Relaxed structures: Fd-3m LuIr2(111) on Fm-3m Cu(111)

3 cells of LuIr2(111) on 13 of Cu(111), with [11-2] along [3-41]; the film is strained by +0.0% and +0.0% in the plane and +0.2% along its normal. The learned potential PET-MAD placed the film on the substrate, for up to three pairs of terminations. DFT then relaxed up to 6 Å on each side of the interface, with the rest of the substrate held and the rest of the film rigid, and the same atoms of each slab alone.

The interface (78 Cu, 36 Ir and 18 Lu atoms), relaxed in r2SCAN+rVV10:
132
Lattice="-2.5239 8.7432 0 -6.3098 -6.5574 0 0 0 38.4" pbc="T T F"
Cu -6.309 -3.648 7.51
Cu -3.785 -3.648 7.51
Cu -7.571 -1.462 7.51
Cu -5.047 -1.462 7.51
Cu -2.523 -1.462 7.51
Cu -6.309 0.724 7.51
Cu -3.785 0.724 7.51
Cu -1.261 0.724 7.51
Cu -7.571 2.909 7.51
Cu -5.047 2.909 7.51
Cu -2.523 2.909 7.51
Cu -3.785 5.095 7.51
Cu -2.523 7.281 7.51
Cu -6.31 -5.106 9.537
Cu -5.048 -2.92 9.537
Cu -6.31 -0.734 9.537
Cu -3.786 -0.734 9.537
Cu -1.262 -0.734 9.537
Cu -7.572 1.452 9.537
Cu -5.048 1.452 9.537
Cu -2.524 1.452 9.537
Cu -6.31 3.638 9.537
Cu -3.786 3.638 9.537
Cu -1.262 3.638 9.537
Cu -5.048 5.823 9.537
Cu -2.524 5.823 9.537
Cu -5.043 -4.369 11.57
Cu -6.305 -2.184 11.57
Cu -3.781 -2.184 11.57
Cu -7.567 0.002 11.57
Cu -5.043 0.002 11.57
Cu -2.519 0.002 11.57
Cu -8.829 2.188 11.57
Cu -6.305 2.188 11.57
Cu -3.781 2.188 11.57
Cu -1.257 2.188 11.57
Cu -5.043 4.374 11.57
Cu -2.519 4.374 11.57
Cu -3.781 6.559 11.57
Cu -6.325 -3.639 13.614
Cu -3.796 -3.634 13.614
Cu -2.519 -1.45 13.611
Cu -7.579 -1.44 13.615
Cu -5.057 -1.445 13.622
Cu -3.789 0.74 13.61
Cu -1.269 0.732 13.635
Cu -6.319 0.752 13.61
Cu -7.585 2.929 13.633
Cu -5.06 2.945 13.621
Cu -2.539 2.914 13.623
Cu -3.776 5.111 13.623
Cu -2.525 7.301 13.637
Cu -5.077 -2.914 15.647
Cu -6.318 -0.663 15.648
Cu -3.746 -0.717 15.642
Cu -5.031 1.507 15.631
Cu -1.288 3.675 15.643
Cu -5.043 5.826 15.64
Cu -6.316 -5.073 15.703
Cu -1.265 -0.71 15.709
Cu -2.519 1.446 15.706
Cu -7.566 1.483 15.703
Cu -6.345 3.68 15.71
Cu -3.783 3.671 15.676
Cu -2.498 5.873 15.71
Cu -3.84 -2.237 17.605
Cu -6.346 -2.063 17.606
Cu -4.931 0.034 17.586
Cu -8.816 2.202 17.726
Cu -6.233 2.184 17.697
Cu -3.701 2.192 17.708
Cu -1.264 2.28 17.693
Cu -5.102 4.345 17.72
Cu -2.532 4.462 17.726
Cu -3.843 6.527 17.693
Cu -5.09 -4.35 17.92
Cu -7.543 0.064 17.932
Cu -2.482 -0.02 17.952
Ir -0.409 1.417 19.893
Ir -7.369 1.842 19.933
Ir -4.85 2.591 19.898
Ir -2.314 3.223 19.921
Ir -4.099 5.099 19.894
Ir -3.504 7.656 19.908
Ir -5.956 -2.622 19.97
Ir -3.547 -1.722 19.994
Ir -5.53 -0.071 19.956
Lu -7.944 -0.777 21.185
Lu -2.948 0.732 21.184
Lu -6.65 4.387 21.184
Ir -7.127 -3.663 22
Ir -5.843 1.463 21.998
Ir -4.557 6.528 22.003
Lu -5.005 -1.47 22.524
Lu -8.793 2.178 22.52
Lu -3.745 3.626 22.506
Ir -5.615 -4.022 24.098
Ir -7.536 -2.182 24.092
Ir -2.483 -0.729 24.098
Ir -6.902 0.336 24.103
Ir -4.351 1.074 24.096
Ir -1.857 1.788 24.104
Ir -6.276 2.916 24.103
Ir -5.644 5.433 24.091
Ir -3.085 6.18 24.107
Lu -5.003 -1.475 25.715
Lu -8.789 2.168 25.715
Lu -3.741 3.626 25.715
Ir -7.945 -0.744 26.267
Ir -2.897 0.713 26.267
Ir -6.683 4.356 26.267
Lu -7.105 -3.661 26.71
Lu -5.844 1.439 26.71
Lu -4.582 6.54 26.71
Ir -4.586 -2.919 28.402
Ir -6.453 -1.115 28.394
Ir -3.958 -0.401 28.388
Ir -1.405 0.343 28.394
Ir -8.372 0.724 28.402
Ir -3.324 2.182 28.402
Ir -7.744 3.241 28.388
Ir -5.191 3.986 28.394
Ir -2.696 4.699 28.388
Lu -7.105 -3.662 29.853
Lu -5.843 1.438 29.853
Lu -4.581 6.538 29.853
Ir -5 -1.475 30.616
Ir -8.786 2.168 30.616
Ir -3.738 3.626 30.616
Lu -7.951 -0.746 30.943
Lu -2.903 0.711 30.943
Lu -6.689 4.354 30.943

The strained slab of Fd-3m LuIr2(111) alone (36 Ir and 18 Lu atoms), relaxed in r2SCAN+rVV10:
54
Lattice="-2.5239 8.7432 0 -6.3098 -6.5574 0 0 0 25.6" pbc="T T F"
Ir -6.666 -5.143 7.301
Ir -6.023 -2.543 7.3
Ir -3.515 -1.837 7.291
Ir -5.405 -0.043 7.301
Ir -7.301 1.806 7.292
Ir -4.761 2.557 7.3
Ir -2.253 3.263 7.292
Ir -4.142 5.058 7.301
Ir -3.498 7.657 7.3
Lu -7.944 -0.741 8.498
Lu -2.896 0.717 8.497
Lu -6.682 4.36 8.498
Ir -7.093 -3.656 9.388
Ir -5.831 1.445 9.388
Ir -4.569 6.545 9.388
Lu -4.996 -1.469 9.823
Lu -8.782 2.174 9.823
Lu -3.734 3.63 9.823
Ir -5.603 -4.025 11.456
Ir -7.529 -2.176 11.459
Ir -2.481 -0.718 11.459
Ir -6.907 0.338 11.459
Ir -4.341 1.075 11.456
Ir -1.859 1.795 11.459
Ir -6.267 2.924 11.459
Ir -5.645 5.438 11.459
Ir -3.079 6.175 11.456
Lu -5.001 -1.47 13.083
Lu -8.787 2.173 13.083
Lu -3.739 3.63 13.083
Ir -7.943 -0.74 13.635
Ir -2.895 0.718 13.635
Ir -6.681 4.361 13.635
Lu -7.103 -3.656 14.078
Lu -5.841 1.444 14.078
Lu -4.579 6.544 14.078
Ir -4.584 -2.914 15.77
Ir -6.45 -1.11 15.762
Ir -3.955 -0.397 15.756
Ir -1.403 0.347 15.762
Ir -8.37 0.729 15.77
Ir -3.322 2.186 15.77
Ir -7.741 3.246 15.756
Ir -5.189 3.99 15.762
Ir -2.694 4.703 15.756
Lu -7.103 -3.658 17.221
Lu -5.841 1.442 17.221
Lu -4.579 6.543 17.221
Ir -4.997 -1.47 17.984
Ir -8.783 2.173 17.984
Ir -3.735 3.63 17.984
Lu -7.949 -0.742 18.311
Lu -2.901 0.715 18.311
Lu -6.687 4.358 18.311

The interface (78 Cu, 36 Ir and 18 Lu atoms), relaxed in r2SCAN+rVV10:
132
Lattice="-2.5239 8.7432 0 -6.3098 -6.5574 0 0 0 38.4" pbc="T T F"
Cu -6.309 -3.648 7.611
Cu -3.785 -3.648 7.611
Cu -7.571 -1.462 7.611
Cu -5.047 -1.462 7.611
Cu -2.523 -1.462 7.611
Cu -6.309 0.724 7.611
Cu -3.785 0.724 7.611
Cu -1.261 0.724 7.611
Cu -7.571 2.909 7.611
Cu -5.047 2.909 7.611
Cu -2.523 2.909 7.611
Cu -3.785 5.095 7.611
Cu -2.523 7.281 7.611
Cu -6.31 -5.106 9.639
Cu -5.048 -2.92 9.639
Cu -6.31 -0.734 9.639
Cu -3.786 -0.734 9.639
Cu -1.262 -0.734 9.639
Cu -7.572 1.452 9.639
Cu -5.048 1.452 9.639
Cu -2.524 1.452 9.639
Cu -6.31 3.638 9.639
Cu -3.786 3.638 9.639
Cu -1.262 3.638 9.639
Cu -5.048 5.823 9.639
Cu -2.524 5.823 9.639
Cu -5.043 -4.369 11.671
Cu -6.305 -2.184 11.671
Cu -3.781 -2.184 11.671
Cu -7.567 0.002 11.671
Cu -5.043 0.002 11.671
Cu -2.519 0.002 11.671
Cu -8.829 2.188 11.671
Cu -6.305 2.188 11.671
Cu -3.781 2.188 11.671
Cu -1.257 2.188 11.671
Cu -5.043 4.374 11.671
Cu -2.519 4.374 11.671
Cu -3.781 6.559 11.671
Cu -6.316 -3.642 13.705
Cu -3.767 -3.642 13.699
Cu -7.582 -1.445 13.705
Cu -5.05 -1.439 13.7
Cu -2.527 -1.436 13.734
Cu -3.797 0.735 13.748
Cu -1.257 0.738 13.736
Cu -6.315 0.765 13.698
Cu -7.579 2.932 13.749
Cu -5.051 2.926 13.719
Cu -2.551 2.911 13.699
Cu -3.787 5.109 13.749
Cu -2.535 7.291 13.738
Cu -4.985 -2.904 15.671
Cu -6.339 -0.631 15.677
Cu -1.321 3.612 15.683
Cu -6.297 -5.048 15.815
Cu -3.824 -0.698 15.808
Cu -1.268 -0.699 15.813
Cu -7.594 1.465 15.779
Cu -5.061 1.503 15.793
Cu -2.508 1.477 15.774
Cu -6.296 3.67 15.789
Cu -3.803 3.653 15.794
Cu -2.521 5.826 15.811
Cu -5.061 5.886 15.778
Cu -6.312 -2.157 17.428
Cu -2.565 0.069 17.818
Cu -3.754 2.142 17.844
Cu -8.775 2.243 17.818
Cu -6.387 2.23 17.84
Cu -4.995 4.481 17.827
Cu -3.787 6.545 17.828
Cu -4.931 -4.188 17.859
Cu -5.222 0.052 17.85
Cu -2.46 4.234 17.868
Cu -3.8 -2.022 18.035
Cu -7.669 -0.046 18.049
Cu -1.138 2.175 18.05
Lu -6.305 -2.113 19.902
Lu -1.262 -0.659 20.024
Lu -5.048 2.979 20.016
Ir -5.505 -5.165 20.067
Ir -4.089 0.081 20.068
Ir -2.991 5.266 20.067
Lu -3.36 -2.853 20.849
Lu -7.166 0.801 20.849
Lu -2.115 2.246 20.846
Ir -5.897 -3.603 22.269
Ir -5.245 -1.015 22.289
Ir -4.625 1.488 22.331
Ir -6.553 3.342 22.335
Ir -3.98 4.096 22.328
Ir -1.489 4.812 22.279
Ir -2.76 -0.309 22.401
Ir -0.21 0.459 22.409
Ir -3.366 6.595 22.404
Lu -3.383 -2.859 24.046
Lu -7.15 0.782 24.043
Lu -2.109 2.263 24.044
Ir -6.314 -2.127 24.428
Ir -1.263 -0.665 24.483
Ir -5.047 2.978 24.451
Lu -5.472 -5.04 25.037
Lu -4.21 0.06 25.037
Lu -2.948 5.16 25.037
Ir -4.844 -2.489 26.635
Ir -2.305 -1.751 26.644
Ir -6.726 -0.675 26.644
Ir -1.678 0.782 26.644
Ir -6.091 1.892 26.644
Ir -3.582 2.611 26.635
Ir -1.043 3.349 26.644
Ir -5.464 4.425 26.644
Ir -2.32 7.711 26.635
Lu -5.471 -5.043 28.277
Lu -4.209 0.057 28.277
Lu -2.947 5.157 28.277
Ir -3.363 -2.849 28.732
Ir -7.149 0.794 28.732
Ir -2.102 2.252 28.732
Lu -6.312 -2.13 29.58
Lu -1.264 -0.673 29.58
Lu -5.05 2.97 29.58
Ir -4.435 -3.971 30.813
Ir -3.795 -1.381 30.831
Ir -5.653 0.41 30.821
Ir -3.173 1.129 30.813
Ir -0.605 1.867 30.821
Ir -7.581 2.262 30.831
Ir -2.533 3.719 30.831
Ir -4.391 5.51 30.821
Ir -1.911 6.229 30.813

The strained slab of Fd-3m LuIr2(111) alone (36 Ir and 18 Lu atoms), relaxed in r2SCAN+rVV10:
54
Lattice="-2.5239 8.7432 0 -6.3098 -6.5574 0 0 0 25.6" pbc="T T F"
Lu -6.297 -2.136 7.267
Lu -1.25 -0.679 7.267
Lu -5.035 2.964 7.267
Ir -5.457 -5.048 7.623
Ir -4.195 0.052 7.623
Ir -2.933 5.152 7.623
Lu -3.364 -2.861 8.414
Lu -7.15 0.782 8.414
Lu -2.102 2.239 8.414
Ir -5.89 -3.605 9.812
Ir -5.251 -1.024 9.811
Ir -2.762 -0.304 9.838
Ir -0.203 0.433 9.811
Ir -4.628 1.495 9.812
Ir -6.548 3.339 9.838
Ir -3.989 4.076 9.811
Ir -1.5 4.797 9.838
Ir -3.366 6.595 9.812
Lu -3.367 -2.86 11.554
Lu -7.153 0.783 11.554
Lu -2.105 2.241 11.554
Ir -6.308 -2.129 11.929
Ir -1.26 -0.672 11.929
Ir -5.046 2.971 11.929
Lu -5.471 -5.046 12.522
Lu -4.209 0.054 12.522
Lu -2.946 5.154 12.522
Ir -4.842 -2.495 14.12
Ir -2.304 -1.757 14.129
Ir -6.725 -0.681 14.129
Ir -1.677 0.776 14.129
Ir -6.09 1.886 14.129
Ir -3.58 2.605 14.12
Ir -1.042 3.344 14.129
Ir -5.463 4.419 14.129
Ir -2.318 7.705 14.12
Lu -5.47 -5.049 15.762
Lu -4.208 0.051 15.762
Lu -2.946 5.151 15.762
Ir -3.362 -2.854 16.218
Ir -7.148 0.789 16.218
Ir -2.1 2.246 16.218
Lu -6.311 -2.136 17.065
Lu -1.263 -0.679 17.065
Lu -5.049 2.964 17.065
Ir -4.434 -3.977 18.299
Ir -3.793 -1.387 18.316
Ir -5.652 0.404 18.306
Ir -3.172 1.123 18.299
Ir -0.604 1.861 18.306
Ir -7.579 2.256 18.316
Ir -2.531 3.713 18.316
Ir -4.39 5.504 18.306
Ir -1.91 6.223 18.299

The interface (78 Cu, 36 Ir and 18 Lu atoms), relaxed in r2SCAN+rVV10:
132
Lattice="-2.5239 8.7432 0 -6.3098 -6.5574 0 0 0 38.4" pbc="T T F"
Cu -6.309 -3.648 7.187
Cu -3.785 -3.648 7.187
Cu -7.571 -1.462 7.187
Cu -5.047 -1.462 7.187
Cu -2.523 -1.462 7.187
Cu -6.309 0.724 7.187
Cu -3.785 0.724 7.187
Cu -1.261 0.724 7.187
Cu -7.571 2.909 7.187
Cu -5.047 2.909 7.187
Cu -2.523 2.909 7.187
Cu -3.785 5.095 7.187
Cu -2.523 7.281 7.187
Cu -6.31 -5.106 9.214
Cu -5.048 -2.92 9.214
Cu -6.31 -0.734 9.214
Cu -3.786 -0.734 9.214
Cu -1.262 -0.734 9.214
Cu -7.572 1.452 9.214
Cu -5.048 1.452 9.214
Cu -2.524 1.452 9.214
Cu -6.31 3.638 9.214
Cu -3.786 3.638 9.214
Cu -1.262 3.638 9.214
Cu -5.048 5.823 9.214
Cu -2.524 5.823 9.214
Cu -5.043 -4.369 11.247
Cu -6.305 -2.184 11.247
Cu -3.781 -2.184 11.247
Cu -7.567 0.002 11.247
Cu -5.043 0.002 11.247
Cu -2.519 0.002 11.247
Cu -8.829 2.188 11.247
Cu -6.305 2.188 11.247
Cu -3.781 2.188 11.247
Cu -1.257 2.188 11.247
Cu -5.043 4.374 11.247
Cu -2.519 4.374 11.247
Cu -3.781 6.559 11.247
Cu -3.844 -3.66 13.239
Cu -2.501 -1.401 13.244
Cu -3.757 5.117 13.232
Cu -6.342 -3.656 13.344
Cu -7.571 -1.464 13.315
Cu -5.044 -1.431 13.29
Cu -6.339 0.744 13.306
Cu -3.786 0.751 13.305
Cu -1.254 0.761 13.322
Cu -5.06 2.935 13.284
Cu -2.532 2.926 13.313
Cu -2.515 7.295 13.328
Cu -7.622 2.909 13.375
Cu -5.088 5.833 15.078
Cu -5.091 -2.861 15.297
Cu -6.335 -0.72 15.333
Cu -3.69 -0.747 15.323
Cu -5.067 1.47 15.288
Cu -6.314 3.616 15.321
Cu -3.794 3.779 15.3
Cu -1.181 -0.615 15.352
Cu -2.474 1.514 15.369
Cu -1.282 3.653 15.43
Cu -2.499 5.884 15.387
Cu -7.562 1.481 15.51
Cu -6.253 -4.992 15.833
Cu -3.733 -3.58 17.079
Cu -4.139 6.493 17.072
Cu -4.966 -0.051 17.191
Cu -3.859 2.345 17.158
Cu -6.214 -2.209 17.421
Cu -2.457 0.098 17.414
Cu -2.549 4.464 17.471
Cu -7.383 -0.004 17.632
Cu -6.349 2.323 17.555
Cu -2.553 8.598 17.658
Cu -1.476 2.306 17.802
Cu -3.596 -1.724 18.549
Cu -4.85 4.06 18.612
Lu -5.363 -4.284 19.082
Lu -4.276 1.13 19.408
Lu -3.191 6.357 19.408
Ir -7.361 -2.186 19.749
Ir -6.914 0.337 20.58
Ir -1.667 1.955 20.568
Ir -6.107 2.835 20.645
Ir -4.998 -1.548 20.682
Ir -2.527 -0.61 20.705
Ir -8.664 2.215 20.701
Ir -3.467 3.758 20.743
Ir -5.601 5.497 20.666
Lu -5.563 -3.971 22.246
Lu -4.315 1.133 22.381
Lu -3.091 6.243 22.388
Ir -6.49 -1.044 22.7
Ir -1.359 0.454 22.741
Ir -5.165 4.021 22.759
Lu -3.52 -1.79 23.329
Lu -7.279 1.865 23.323
Lu -2.211 3.31 23.337
Ir -6.673 -5.075 24.895
Ir -6.037 -2.525 24.889
Ir -7.935 -0.704 24.895
Ir -5.411 0.025 24.895
Ir -2.887 0.753 24.895
Ir -4.775 2.575 24.889
Ir -6.673 4.396 24.895
Ir -4.149 5.125 24.895
Ir -3.513 7.675 24.889
Lu -3.512 -1.794 26.529
Lu -7.298 1.849 26.529
Lu -2.25 3.307 26.529
Ir -5.619 -3.985 27.042
Ir -4.357 1.115 27.042
Ir -3.095 6.216 27.042
Lu -6.458 -1.067 27.575
Lu -1.41 0.39 27.575
Lu -5.196 4.033 27.575
Ir -7.093 -3.618 29.184
Ir -4.56 -2.886 29.167
Ir -3.932 -0.348 29.174
Ir -8.346 0.757 29.167
Ir -5.831 1.483 29.184
Ir -3.298 2.214 29.167
Ir -7.718 3.295 29.174
Ir -2.67 4.752 29.174
Ir -4.569 6.583 29.184
Lu -6.455 -1.069 30.785
Lu -1.407 0.388 30.785
Lu -5.193 4.031 30.785
Ir -3.513 -1.807 31.264
Ir -7.299 1.836 31.264
Ir -2.251 3.294 31.264

The strained slab of Fd-3m LuIr2(111) alone (36 Ir and 18 Lu atoms), relaxed in r2SCAN+rVV10:
54
Lattice="-2.5239 8.7432 0 -6.3098 -6.5574 0 0 0 25.6" pbc="T T F"
Lu -5.572 -3.992 6.854
Lu -4.31 1.108 6.854
Lu -3.048 6.208 6.854
Ir -7.503 -2.187 8.179
Ir -4.943 -1.441 8.162
Ir -2.456 -0.73 8.179
Ir -6.856 0.418 8.176
Ir -1.808 1.875 8.176
Ir -8.729 2.202 8.162
Ir -6.242 2.913 8.179
Ir -3.681 3.659 8.162
Ir -5.594 5.518 8.176
Lu -5.591 -3.984 9.886
Lu -4.329 1.116 9.886
Lu -3.067 6.216 9.886
Ir -6.435 -1.069 10.253
Ir -1.387 0.388 10.253
Ir -5.173 4.031 10.253
Lu -3.495 -1.796 10.844
Lu -7.281 1.847 10.844
Lu -2.233 3.304 10.844
Ir -6.65 -5.074 12.419
Ir -6.014 -2.524 12.413
Ir -7.912 -0.703 12.42
Ir -5.388 0.026 12.419
Ir -2.864 0.755 12.42
Ir -4.752 2.576 12.413
Ir -6.65 4.397 12.42
Ir -4.126 5.126 12.419
Ir -3.49 7.676 12.413
Lu -3.489 -1.793 14.053
Lu -7.275 1.85 14.053
Lu -2.227 3.308 14.053
Ir -5.596 -3.984 14.567
Ir -4.334 1.117 14.567
Ir -3.072 6.217 14.567
Lu -6.435 -1.066 15.1
Lu -1.387 0.391 15.1
Lu -5.173 4.034 15.1
Ir -7.07 -3.616 16.709
Ir -4.537 -2.885 16.691
Ir -3.909 -0.347 16.699
Ir -8.322 0.758 16.691
Ir -5.808 1.484 16.709
Ir -3.275 2.215 16.691
Ir -7.695 3.296 16.699
Ir -2.647 4.753 16.699
Ir -4.546 6.584 16.709
Lu -6.432 -1.068 18.309
Lu -1.384 0.39 18.309
Lu -5.17 4.033 18.309
Ir -3.49 -1.806 18.789
Ir -7.276 1.837 18.789
Ir -2.228 3.295 18.789
